Relaxed structures: monolayer Bi2Se3 on Pd(100)

The learned potential PET-MAD placed the sheet on the contact. DFT then relaxed the sheet and the contact's outer planes.

The sheet on a slab of the contact (Bi16Pd75Se24), relaxed in r2SCAN+rVV10:
115
Lattice="8.2589 0 0 0 14.3049 0 0 0 30.8074" pbc="T T F"
Pd 0 0 7.052
Pd 2.753 0 7.052
Pd 5.506 0 7.052
Pd 0 2.861 7.052
Pd 2.753 2.861 7.052
Pd 5.506 2.861 7.052
Pd 0 5.722 7.052
Pd 2.753 5.722 7.052
Pd 5.506 5.722 7.052
Pd 0 8.583 7.052
Pd 2.753 8.583 7.052
Pd 5.506 8.583 7.052
Pd 0 11.444 7.052
Pd 2.753 11.444 7.052
Pd 5.506 11.444 7.052
Pd 1.377 1.431 8.91
Pd 4.13 1.431 8.91
Pd 6.883 1.431 8.91
Pd 1.377 4.292 8.91
Pd 4.13 4.292 8.91
Pd 6.883 4.292 8.91
Pd 1.377 7.152 8.91
Pd 4.13 7.152 8.91
Pd 6.883 7.152 8.91
Pd 1.376 10.013 8.91
Pd 4.13 10.013 8.91
Pd 6.883 10.013 8.91
Pd 1.376 12.874 8.91
Pd 4.13 12.874 8.91
Pd 6.883 12.874 8.91
Pd 0 0 10.771
Pd 2.753 0 10.771
Pd 5.506 0 10.771
Pd 0 2.861 10.771
Pd 2.753 2.861 10.771
Pd 5.506 2.861 10.771
Pd 0 5.722 10.771
Pd 2.753 5.722 10.771
Pd 5.506 5.722 10.771
Pd 0 8.583 10.771
Pd 2.753 8.583 10.771
Pd 5.506 8.583 10.771
Pd 0 11.444 10.771
Pd 2.753 11.444 10.771
Pd 5.506 11.444 10.771
Pd 1.377 1.431 12.644
Pd 4.13 1.431 12.644
Pd 6.883 1.431 12.644
Pd 1.377 4.292 12.644
Pd 4.13 4.292 12.644
Pd 6.883 4.292 12.644
Pd 1.377 7.152 12.644
Pd 4.13 7.152 12.644
Pd 6.883 7.152 12.644
Pd 1.376 10.013 12.644
Pd 4.13 10.013 12.644
Pd 6.883 10.013 12.644
Pd 1.376 12.874 12.644
Pd 4.13 12.874 12.644
Pd 6.883 12.874 12.644
Pd 5.505 2.921 14.526
Pd 0.028 5.693 14.525
Pd 2.718 5.691 14.529
Pd 0.026 0.092 14.598
Pd 2.759 0.075 14.586
Pd 5.536 0.058 14.582
Pd 2.797 2.873 14.559
Pd 8.214 2.876 14.562
Pd 2.771 8.512 14.577
Pd 5.506 8.514 14.566
Pd 8.242 8.524 14.577
Pd 0.003 11.395 14.596
Pd 2.733 11.371 14.592
Pd 5.514 11.414 14.607
Pd 5.505 5.73 14.663
Se 4.006 12.912 16.097
Se 1.389 9.684 16.337
Se 7.287 12.966 16.346
Se 1.383 2.935 16.58
Se 3.686 6.073 16.695
Se 7.431 6.093 16.728
Se 5.551 9.698 16.691
Se 5.547 2.52 16.86
Bi 1.46 0.179 16.954
Bi 1.433 7.301 18.084
Bi 3.388 10.874 18.218
Bi 5.531 0.075 18.304
Bi 7.713 10.838 18.312
Bi 3.497 3.763 18.411
Bi 7.574 3.776 18.432
Bi 5.542 7.442 18.395
Se 3.471 1.27 20.128
Se 7.575 1.253 20.097
Se 3.397 8.535 20.134
Se 5.533 11.96 20.096
Se 1.413 4.999 20.224
Se 5.527 4.951 20.232
Se 7.689 8.486 20.162
Se 1.411 12.049 20.196
Bi 5.533 2.451 22
Bi 1.408 2.522 22.076
Bi 1.415 9.741 22.111
Bi 7.604 13.248 22.074
Bi 3.48 13.255 22.084
Bi 3.443 6.112 22.233
Bi 7.629 6.094 22.25
Bi 5.543 9.658 22.172
Se 1.405 0.121 23.624
Se 5.538 0.135 23.64
Se 3.45 3.68 23.639
Se 7.609 3.668 23.652
Se 3.502 10.877 23.685
Se 7.582 10.879 23.684
Se 1.407 7.3 23.757
Se 5.538 7.309 23.764

The sheet on a slab of the contact (Bi16Pd90Se24), relaxed in r2SCAN+rVV10:
130
Lattice="8.2589 0 0 0 14.3049 0 0 0 32.7053" pbc="T T F"
Pd 1.377 1.431 7.067
Pd 4.13 1.431 7.067
Pd 6.883 1.431 7.067
Pd 1.377 4.292 7.067
Pd 4.13 4.292 7.067
Pd 6.883 4.292 7.067
Pd 1.377 7.152 7.067
Pd 4.13 7.152 7.067
Pd 6.883 7.152 7.067
Pd 1.376 10.013 7.067
Pd 4.13 10.013 7.067
Pd 6.883 10.013 7.067
Pd 1.376 12.874 7.067
Pd 4.13 12.874 7.067
Pd 6.883 12.874 7.067
Pd 0 0 8.928
Pd 2.753 0 8.928
Pd 5.506 0 8.928
Pd 0 2.861 8.928
Pd 2.753 2.861 8.928
Pd 5.506 2.861 8.928
Pd 0 5.722 8.928
Pd 2.753 5.722 8.928
Pd 5.506 5.722 8.928
Pd 0 8.583 8.928
Pd 2.753 8.583 8.928
Pd 5.506 8.583 8.928
Pd 0 11.444 8.928
Pd 2.753 11.444 8.928
Pd 5.506 11.444 8.928
Pd 1.377 1.431 10.787
Pd 4.13 1.431 10.787
Pd 6.883 1.431 10.787
Pd 1.377 4.292 10.787
Pd 4.13 4.292 10.787
Pd 6.883 4.292 10.787
Pd 1.377 7.152 10.787
Pd 4.13 7.152 10.787
Pd 6.883 7.152 10.787
Pd 1.376 10.013 10.787
Pd 4.13 10.013 10.787
Pd 6.883 10.013 10.787
Pd 1.376 12.874 10.787
Pd 4.13 12.874 10.787
Pd 6.883 12.874 10.787
Pd 0 0 12.652
Pd 2.753 0 12.652
Pd 5.506 0 12.652
Pd 0 2.861 12.652
Pd 2.753 2.861 12.652
Pd 5.506 2.861 12.652
Pd 0 5.722 12.652
Pd 2.753 5.722 12.652
Pd 5.506 5.722 12.652
Pd 0 8.583 12.652
Pd 2.753 8.583 12.652
Pd 5.506 8.583 12.652
Pd 0 11.444 12.652
Pd 2.753 11.444 12.652
Pd 5.506 11.444 12.652
Pd 1.377 1.431 14.533
Pd 4.13 1.431 14.533
Pd 6.883 1.431 14.533
Pd 1.377 4.292 14.533
Pd 4.13 4.292 14.533
Pd 6.883 4.292 14.533
Pd 1.377 7.152 14.533
Pd 4.13 7.152 14.533
Pd 6.883 7.152 14.533
Pd 1.376 10.013 14.533
Pd 4.13 10.013 14.533
Pd 6.883 10.013 14.533
Pd 1.376 12.874 14.533
Pd 4.13 12.874 14.533
Pd 6.883 12.874 14.533
Pd 5.505 2.923 16.417
Pd 0.029 5.693 16.416
Pd 2.716 5.69 16.42
Pd 0.027 0.091 16.491
Pd 2.762 0.073 16.475
Pd 5.539 0.061 16.476
Pd 2.797 2.872 16.451
Pd 8.213 2.875 16.454
Pd 2.771 8.511 16.469
Pd 5.507 8.511 16.459
Pd 8.241 8.525 16.47
Pd -0.001 11.395 16.489
Pd 2.732 11.368 16.483
Pd 5.516 11.409 16.499
Pd 5.506 5.728 16.559
Se 4.022 12.904 17.959
Se 1.393 9.682 18.224
Se 7.312 12.964 18.249
Se 1.382 2.932 18.468
Se 3.697 6.068 18.578
Se 7.43 6.092 18.615
Se 5.556 9.697 18.579
Se 5.551 2.51 18.746
Bi 1.472 0.179 18.844
Bi 1.439 7.3 19.965
Bi 3.389 10.872 20.105
Bi 5.536 0.073 20.194
Bi 7.723 10.83 20.208
Bi 3.5 3.761 20.294
Bi 7.574 3.778 20.317
Bi 5.546 7.444 20.285
Se 7.576 1.239 21.977
Se 3.474 1.259 22.014
Se 3.398 8.534 22.016
Se 5.539 11.957 21.995
Se 5.528 4.947 22.119
Se 1.416 4.988 22.109
Se 7.695 8.476 22.052
Se 1.413 12.041 22.09
Bi 5.536 2.443 23.884
Bi 1.412 2.515 23.964
Bi 1.418 9.735 24.004
Bi 3.485 13.247 23.974
Bi 7.606 13.239 23.962
Bi 3.446 6.108 24.119
Bi 7.631 6.088 24.136
Bi 5.547 9.652 24.058
Se 1.409 0.117 25.513
Se 5.541 0.13 25.529
Se 3.453 3.673 25.521
Se 7.61 3.657 25.537
Se 1.409 7.289 25.647
Se 3.508 10.866 25.576
Se 7.583 10.867 25.575
Se 5.541 7.297 25.653
